Relaxed structures from a DFT study of P on Ga's site at the As core of the 90° Shockley partial in GaAs (F-43m)

They can include metastable forms and reference structures, such as a clean host or a free molecule. Learned potentials proposed many of the starting structures, and made any amorphous part.

The defect in the dipole's cell (As288Ga287P), relaxed in r2SCAN:
576
Lattice="19.6274 -19.6999 0.0151 21.968 19.6999 -0.0305 0 0 16.0337" pbc="T T T"
As 10.999 -10.286 0.035
As 20.33 -6.967 0.004
As 27.201 -6.997 0.001
Ga 22.644 -6.151 0.001
Ga 29.504 -6.208 0.019
Ga 8.597 -6.125 0.016
As 29.55 -3.756 0.018
As 36.221 -3.779 -0.008
As 8.504 -3.668 0.015
As 22.75 -3.693 0
Ga 3.812 -2.869 0.011
Ga 18.184 -2.865 0
Ga 25.066 -2.871 -0.007
As 18.522 -0.422 0
Ga 1.116 0.416 0.015
As 21.126 2.873 -0.003
As 35.617 2.923 -0.003
As 14.358 3 -0.009
Ga 23.455 3.706 -0.004
Ga 16.637 3.754 0.001
As 16.711 6.189 0.007
As 23.581 6.162 0.001
Ga 32.96 6.911 0.001
Ga 19.004 6.996 0
Ga 25.915 6.969 0.009
As 12.137 9.411 -0.012
As 19.022 9.444 0.004
As 25.948 9.431 0.001
Ga 14.43 10.212 0.028
Ga 21.32 10.268 -0.004
Ga 28.275 10.253 0.013
As 21.279 12.725 -0.009
As 28.247 12.718 -0.006
Ga 16.683 13.476 -0.007
Ga 23.583 13.542 -0.012
As 23.474 15.998 -0.025
Ga 18.845 16.809 -0.02
As 3.454 -0.418 0.073
Ga 7.911 0.393 0.055
As 30.619 6.049 0.062
As 14.401 12.653 0.071
Ga 31.854 -2.999 0.217
Ga 30.537 3.541 0.187
Ga 13.884 0.618 0.269
As 32.341 -0.61 0.742
Ga 11.642 0.606 1.302
As 34.657 -0.597 1.728
Ga 12.178 -6.054 1.941
As 12.238 -3.573 1.851
Ga 24.301 0.422 1.938
As 10.972 2.929 1.895
P 34.334 3.682 1.904
Ga 8.714 7.008 1.945
As 17.045 -16.804 1.996
Ga 19.34 -15.975 2.009
As 19.199 -13.524 2.007
As 26.057 -13.509 1.987
Ga 14.609 -12.671 2.01
Ga 21.502 -12.712 2.006
As 21.45 -10.26 2.005
As 28.312 -10.261 1.989
As 14.509 -10.213 2.004
Ga 30.62 -9.509 2.003
Ga 9.819 -9.403 2.026
Ga 16.84 -9.399 2.011
Ga 23.748 -9.442 2.006
As 30.605 -7.083 2.011
As 23.757 -6.995 2.006
As 9.832 -6.91 2.014
As 16.854 -6.942 2.018
Ga 26.058 -6.201 2.003
Ga 19.188 -6.139 2.011
As 26.117 -3.756 2.001
As 5.025 -3.675 2.024
As 19.301 -3.683 2.017
Ga 28.411 -2.998 2.015
Ga 35.084 -3.018 2.004
Ga 21.635 -2.855 2.004
Ga 14.68 -2.81 1.978
As 28.654 -0.567 1.96
As 21.951 -0.408 1.987
Ga 17.492 0.412 2.032
Ga 39.288 0.436 1.967
As 4.251 2.869 1.995
As 17.709 2.87 2.006
As 24.605 2.869 1.993
Ga 20.009 3.701 2.006
Ga 26.974 3.655 2.008
Ga 6.503 3.75 1.958
Ga 13.213 3.82 1.969
As 27.09 6.128 2.006
As 34.282 6.106 1.992
As 13.274 6.238 2.002
As 20.126 6.157 2.006
Ga 29.445 6.931 2.046
Ga 15.577 6.988 2.012
Ga 22.435 6.987 2.006
As 15.582 9.425 2.027
As 22.471 9.447 2.003
As 29.465 9.42 2.016
Ga 17.87 10.248 2.009
Ga 24.788 10.268 2.003
As 17.829 12.697 2.007
As 24.761 12.73 1.996
Ga 20.114 13.531 1.997
Ga 27.08 13.564 2.001
As 20.003 15.987 1.982
Ga 22.287 16.817 1.978
As 21.968 19.275 1.98
Ga 32.885 -6.292 2.117
Ga 7.346 -2.798 2.062
As 15.205 -0.4 2.06
Ga 4.655 0.419 2.062
As 32.835 -3.861 2.242
As 7.036 -0.344 2.201
As 31.561 2.61 2.205
Ga 30.827 0.358 2.465
As 11.753 -0.366 3.63
Ga 35.657 0.454 3.807
Ga 11.19 -2.755 3.911
As 38.057 -0.402 3.897
Ga 27.587 0.382 3.927
As 35.478 2.955 3.883
Ga 9.864 3.798 3.924
As 9.854 6.23 3.942
As 20.465 -16.823 4.017
Ga 22.754 -15.996 4.021
As 15.733 -13.512 4.022
As 22.636 -13.546 4.013
Ga 18.051 -12.698 4.018
Ga 24.925 -12.725 4.007
As 10.996 -10.298 4.006
As 24.873 -10.281 4.008
As 17.993 -10.244 4.012
Ga 27.167 -9.485 4
Ga 13.314 -9.389 4.002
Ga 20.309 -9.433 4.012
As 27.155 -7.054 4.008
As 20.33 -6.979 4.011
As 13.324 -6.901 3.981
Ga 29.464 -6.344 4.017
Ga 22.64 -6.156 4.01
Ga 15.682 -6.107 4.021
Ga 8.675 -6.011 4.025
As 29.44 -3.935 4.007
As 36.228 -3.751 4.021
As 22.742 -3.703 4.008
As 15.772 -3.642 4.031
As 8.7 -3.503 4.029
Ga 3.786 -2.881 4.017
Ga 25.052 -2.887 4.006
Ga 18.153 -2.847 4.02
As 3.449 -0.426 4.015
As 25.295 -0.435 3.988
Ga 1.136 0.421 3.991
Ga 14.05 0.395 4.046
Ga 20.857 0.422 4.028
As 14.284 2.869 3.956
As 21.137 2.873 4.009
As 7.581 2.994 3.987
Ga 16.576 3.686 4.004
Ga 23.466 3.702 4.005
Ga 37.837 3.74 3.952
As 16.682 6.141 4.014
As 23.594 6.164 4.006
Ga 32.95 6.894 4.009
Ga 12.143 7.017 4.004
Ga 18.98 6.966 4.009
Ga 25.928 6.981 4.006
As 12.133 9.444 4.011
As 19.01 9.42 4.009
As 25.97 9.453 4.003
Ga 14.441 10.2 4.039
Ga 21.308 10.254 4.007
Ga 28.303 10.294 4.01
As 21.27 12.711 4
As 28.307 12.778 3.999
Ga 16.684 13.494 4.017
Ga 23.573 13.531 3.996
As 23.456 15.986 3.985
Ga 18.841 16.838 3.971
As 18.511 -0.404 4.078
As 28.043 2.811 4.066
Ga 30.446 3.54 4.101
As 30.598 6.045 4.062
As 14.421 12.63 4.078
Ga 31.643 -3.042 4.251
Ga 8.073 0.604 4.288
As 31.1 -0.656 4.776
Ga 10.311 0.595 5.327
As 28.812 -0.642 5.778
As 34.761 -0.428 5.888
Ga 39.246 0.424 5.915
As 10.946 2.918 5.904
As 16.976 -16.817 6.007
Ga 19.293 -15.993 6.015
As 19.187 -13.538 6.025
As 26.057 -13.508 6.025
Ga 14.528 -12.692 6.017
Ga 21.493 -12.722 6.021
As 21.443 -10.268 6.019
As 28.317 -10.263 6.004
As 14.494 -10.229 6.004
Ga 30.617 -9.484 6.033
Ga 9.824 -9.416 6.018
Ga 16.827 -9.419 6.013
Ga 23.743 -9.447 6.011
As 30.608 -7.054 6.042
As 16.855 -6.962 6.01
As 23.754 -6.998 6.015
As 9.832 -6.92 6.021
Ga 19.188 -6.151 6.015
Ga 26.057 -6.212 6.014
Ga 12.174 -6.056 6.005
As 26.109 -3.768 6.016
As 5 -3.705 6.013
As 19.306 -3.697 6.012
As 12.225 -3.57 6.003
Ga 28.406 -3.045 5.994
Ga 21.638 -2.866 6.016
Ga 35.068 -2.909 5.996
Ga 7.307 -2.819 6.012
As 21.961 -0.42 6.028
Ga 24.273 0.432 6.015
As 4.248 2.873 6.013
As 17.687 2.867 6.015
As 24.571 2.878 6.032
Ga 13.233 3.713 5.97
Ga 20.002 3.691 6.011
Ga 26.914 3.693 6.034
Ga 34.182 3.714 5.978
Ga 6.511 3.752 6.018
As 13.262 6.162 5.991
As 20.121 6.151 6.013
As 27.077 6.153 6.019
As 34.168 6.165 6.016
Ga 8.72 6.999 5.964
Ga 15.557 6.963 6.019
Ga 22.433 6.977 6.01
Ga 29.432 6.954 6.037
As 15.576 9.406 6.04
As 22.468 9.436 6.009
As 29.461 9.434 6.019
Ga 17.868 10.23 6.013
Ga 24.785 10.254 6.007
As 17.835 12.678 6.009
As 24.751 12.714 6
Ga 20.113 13.538 5.999
Ga 27.067 13.541 5.996
As 19.998 15.999 5.981
Ga 22.284 16.828 5.985
As 21.972 19.288 5.957
Ga 32.902 -6.283 6.094
Ga 14.635 -2.781 6.057
As 6.753 -0.408 6.093
Ga 4.475 0.409 6.053
Ga 17.314 0.422 6.075
As 31.866 2.823 6.121
As 32.865 -3.848 6.17
As 14.923 -0.331 6.198
Ga 32.517 0.451 6.435
As 10.2 -0.393 7.635
Ga 10.813 -2.78 7.911
As 25.49 -0.423 7.947
Ga 27.883 0.414 7.906
Ga 35.919 0.404 7.861
Ga 9.882 3.767 7.924
As 20.443 -16.826 8.022
Ga 22.736 -15.999 8.024
As 15.692 -13.525 8.023
As 22.641 -13.541 8.024
Ga 18.017 -12.705 8.025
Ga 24.922 -12.681 8.017
As 10.985 -10.254 8.036
As 17.978 -10.247 8.023
As 24.888 -10.238 8.017
Ga 13.318 -9.414 8.013
Ga 20.299 -9.432 8.022
Ga 27.192 -9.44 8.007
As 20.326 -6.975 8.024
As 27.204 -6.993 8.019
As 13.355 -6.944 7.989
Ga 22.643 -6.153 8.021
Ga 29.507 -6.203 8.039
Ga 8.598 -6.128 8.028
Ga 15.703 -6.138 8.017
As 36.214 -3.771 7.991
As 8.504 -3.67 8.03
As 15.825 -3.684 8.013
As 22.756 -3.693 8.022
As 29.558 -3.747 8.033
Ga 3.809 -2.87 8.029
Ga 18.182 -2.867 8.021
Ga 25.074 -2.866 8.016
As 18.519 -0.423 8.022
As 38.216 -0.426 7.953
Ga 1.105 0.414 8.033
Ga 20.836 0.423 8.011
As 35.435 2.841 7.964
As 7.641 2.873 7.996
As 21.119 2.873 8.025
As 28.174 2.854 7.99
As 14.357 3 8.008
Ga 23.444 3.71 8.031
Ga 37.754 3.719 7.984
Ga 16.636 3.755 8.019
As 9.851 6.201 7.961
As 16.712 6.19 8.025
As 23.581 6.164 8.021
Ga 12.146 6.979 7.993
Ga 19.004 6.999 8.019
Ga 25.915 6.975 8.024
Ga 32.935 6.96 8.023
As 12.139 9.41 8.006
As 19.022 9.447 8.022
As 25.949 9.435 8.019
Ga 14.432 10.21 8.045
Ga 21.32 10.27 8.012
Ga 28.278 10.251 8.026
As 21.277 12.727 8.006
As 28.249 12.716 8.009
Ga 16.681 13.482 8.004
Ga 23.582 13.544 8.004
As 23.47 16 7.992
Ga 18.841 16.807 7.99
As 3.447 -0.419 8.091
Ga 7.912 0.391 8.073
Ga 30.585 3.616 8.101
As 30.602 6.101 8.051
As 14.403 12.65 8.087
Ga 31.867 -3.009 8.229
Ga 13.883 0.618 8.285
As 32.419 -0.617 8.727
Ga 11.641 0.606 9.319
As 34.715 -0.598 9.747
As 12.238 -3.571 9.867
As 10.973 2.928 9.912
As 16.979 -16.81 10.01
Ga 19.292 -15.984 10.021
As 19.184 -13.532 10.023
As 26.061 -13.509 10.003
Ga 14.479 -12.739 10.028
Ga 21.492 -12.714 10.023
As 14.473 -10.259 10.023
As 21.449 -10.26 10.022
As 28.315 -10.26 10.006
Ga 30.623 -9.508 10.02
Ga 9.818 -9.391 10.046
Ga 16.809 -9.43 10.029
Ga 23.751 -9.434 10.023
As 30.609 -7.08 10.028
As 16.842 -6.963 10.035
As 23.772 -6.982 10.023
As 9.83 -6.902 10.032
Ga 19.179 -6.151 10.029
Ga 26.077 -6.176 10.02
Ga 12.178 -6.052 9.958
As 5.025 -3.677 10.041
As 19.3 -3.691 10.035
As 26.163 -3.719 10.018
Ga 35.099 -3.019 10.02
Ga 21.636 -2.857 10.022
Ga 28.467 -2.934 10.034
Ga 14.678 -2.809 9.995
As 28.781 -0.476 9.973
As 21.961 -0.409 10.006
Ga 24.316 0.427 9.957
Ga 39.265 0.436 9.979
As 4.257 2.867 10.006
As 17.703 2.872 10.025
As 24.63 2.873 10.013
Ga 34.15 3.574 10.01
Ga 20.001 3.705 10.028
Ga 27.01 3.664 10.026
Ga 6.508 3.75 9.971
Ga 13.213 3.819 9.986
As 27.09 6.135 10.024
As 34.109 6.075 10.009
As 13.275 6.238 10.019
As 20.127 6.161 10.024
Ga 8.717 7.009 9.961
Ga 15.577 6.989 10.029
Ga 22.437 6.993 10.025
As 15.583 9.425 10.044
As 29.466 9.425 10.034
As 22.472 9.451 10.021
Ga 17.869 10.253 10.026
Ga 24.789 10.27 10.022
As 17.825 12.704 10.023
As 24.761 12.731 10.013
Ga 20.112 13.531 10.012
Ga 27.082 13.561 10.018
As 19.997 15.985 9.996
Ga 22.279 16.818 9.994
As 21.952 19.275 9.996
Ga 32.89 -6.293 10.133
Ga 7.347 -2.802 10.078
As 15.202 -0.4 10.077
Ga 4.653 0.417 10.078
Ga 17.488 0.414 10.051
Ga 29.438 6.938 10.065
As 7.035 -0.347 10.217
As 31.704 2.773 10.164
As 32.849 -3.861 10.256
Ga 31.027 0.396 10.47
As 11.752 -0.366 11.647
Ga 11.188 -2.754 11.928
As 38.07 -0.42 11.927
Ga 27.641 0.403 11.932
Ga 35.686 0.424 11.898
Ga 9.865 3.798 11.94
As 20.468 -16.824 12.011
Ga 22.757 -15.995 12.024
As 15.692 -13.536 12.023
As 22.639 -13.545 12.023
Ga 18.018 -12.713 12.025
Ga 24.928 -12.722 12.02
As 10.988 -10.265 12.042
As 17.982 -10.255 12.026
As 24.877 -10.276 12.023
Ga 27.171 -9.479 12.014
Ga 13.309 -9.385 12.018
Ga 20.302 -9.438 12.026
As 20.331 -6.981 12.026
As 27.162 -7.045 12.024
As 13.325 -6.898 11.998
Ga 29.47 -6.333 12.031
Ga 22.644 -6.153 12.024
Ga 15.681 -6.107 12.035
Ga 8.675 -6.013 12.047
As 29.458 -3.918 12.023
As 22.756 -3.698 12.021
As 15.772 -3.642 12.046
As 8.7 -3.504 12.048
Ga 3.785 -2.882 12.032
Ga 25.07 -2.876 12.018
Ga 18.153 -2.847 12.034
As 3.445 -0.427 12.03
As 25.339 -0.423 11.995
Ga 1.129 0.419 12.004
Ga 20.856 0.424 12.04
As 14.281 2.869 11.975
As 21.141 2.875 12.021
As 35.418 2.868 12.021
As 7.583 2.993 12.002
Ga 16.572 3.687 12.022
Ga 23.472 3.704 12.015
Ga 37.761 3.708 11.981
As 16.682 6.143 12.031
As 9.856 6.23 11.958
As 23.598 6.166 12.023
Ga 32.942 6.945 12.02
Ga 12.144 7.017 12.021
Ga 18.979 6.969 12.025
Ga 25.933 6.983 12.03
As 12.135 9.444 12.027
As 19.009 9.423 12.025
As 25.973 9.454 12.022
Ga 21.307 10.256 12.024
Ga 28.307 10.289 12.035
As 21.268 12.713 12.017
As 28.309 12.775 12.019
Ga 16.682 13.499 12.038
Ga 23.572 13.532 12.013
As 23.453 15.987 12
Ga 18.844 16.826 11.995
As 36.224 -3.746 12.052
As 18.511 -0.404 12.093
Ga 14.048 0.395 12.063
As 28.15 2.825 12.056
As 30.603 6.091 12.099
Ga 14.441 10.201 12.056
As 14.421 12.631 12.097
Ga 30.583 3.605 12.18
Ga 31.664 -3.034 12.263
Ga 8.073 0.603 12.303
As 31.147 -0.631 12.793
Ga 10.31 0.595 13.344
As 28.843 -0.626 13.792
Ga 39.255 0.421 13.94
As 10.943 2.918 13.922
As 17.02 -16.817 13.987
Ga 19.324 -15.989 14.011
As 19.194 -13.534 14.024
As 26.057 -13.507 14.039
Ga 14.534 -12.69 14.026
Ga 21.498 -12.718 14.028
As 21.447 -10.263 14.031
As 28.317 -10.262 14.018
As 14.497 -10.227 14.018
Ga 30.617 -9.483 14.047
Ga 16.83 -9.416 14.028
Ga 23.747 -9.442 14.025
As 16.857 -6.959 14.024
As 23.759 -6.993 14.03
As 9.832 -6.919 14.049
Ga 26.063 -6.205 14.029
Ga 12.174 -6.055 14.023
Ga 19.19 -6.149 14.028
As 26.121 -3.759 14.03
As 4.999 -3.705 14.029
As 19.308 -3.695 14.024
As 12.225 -3.569 14.02
Ga 28.42 -3.031 14.009
Ga 21.642 -2.864 14.025
Ga 35.072 -2.914 14.046
Ga 7.306 -2.818 14.029
As 21.967 -0.418 14.033
As 34.77 -0.438 13.966
Ga 24.281 0.435 14.012
As 4.248 2.873 14.021
As 17.688 2.867 14.03
As 24.596 2.879 14.025
Ga 13.231 3.713 13.988
Ga 20.003 3.691 14.022
Ga 26.952 3.685 14.024
Ga 6.511 3.752 14.031
As 27.086 6.148 14.042
As 13.261 6.163 14.009
As 20.121 6.152 14.028
As 34.176 6.161 14.019
Ga 8.72 7 13.979
Ga 15.556 6.963 14.036
Ga 22.434 6.978 14.025
As 22.468 9.437 14.026
As 29.464 9.43 14.05
Ga 17.867 10.23 14.03
Ga 24.785 10.254 14.025
As 17.835 12.679 14.028
As 24.751 12.714 14.016
Ga 20.113 13.536 14.02
Ga 27.067 13.541 14.014
As 20.001 15.996 14.005
Ga 22.287 16.826 14.004
As 21.978 19.286 13.978
Ga 9.825 -9.415 14.056
As 30.607 -7.054 14.057
Ga 32.899 -6.278 14.111
Ga 14.635 -2.78 14.072
As 6.753 -0.408 14.108
Ga 4.475 0.409 14.066
Ga 17.314 0.422 14.088
Ga 34.222 3.707 14.078
Ga 29.441 6.947 14.094
As 15.575 9.407 14.058
As 32.862 -3.842 14.195
As 14.923 -0.331 14.214
As 31.9 2.83 14.23
Ga 32.527 0.447 14.5
As 10.2 -0.393 15.652
Ga 10.813 -2.78 15.928
Ga 27.853 0.402 15.927
Ga 35.926 0.417 15.936
Ga 9.878 3.768 15.941
As 20.457 -16.823 16.03
Ga 22.746 -15.997 16.036
Ga 15.947 -15.937 16.012
As 15.748 -13.494 16.021
As 22.642 -13.54 16.036
Ga 18.06 -12.68 16.031
Ga 24.922 -12.681 16.03
As 17.996 -10.227 16.036
As 24.887 -10.239 16.032
Ga 13.324 -9.414 16.026
Ga 20.313 -9.421 16.035
Ga 27.19 -9.442 16.022
As 13.356 -6.943 16.004
Ga 15.705 -6.136 16.031
As 15.826 -3.682 16.027
As 25.467 -0.43 15.954
As 38.222 -0.42 15.984
Ga 20.839 0.424 16.018
As 28.135 2.838 16.004
As 7.636 2.874 16.013
As 9.848 6.202 15.978
Ga 12.144 6.98 16.01
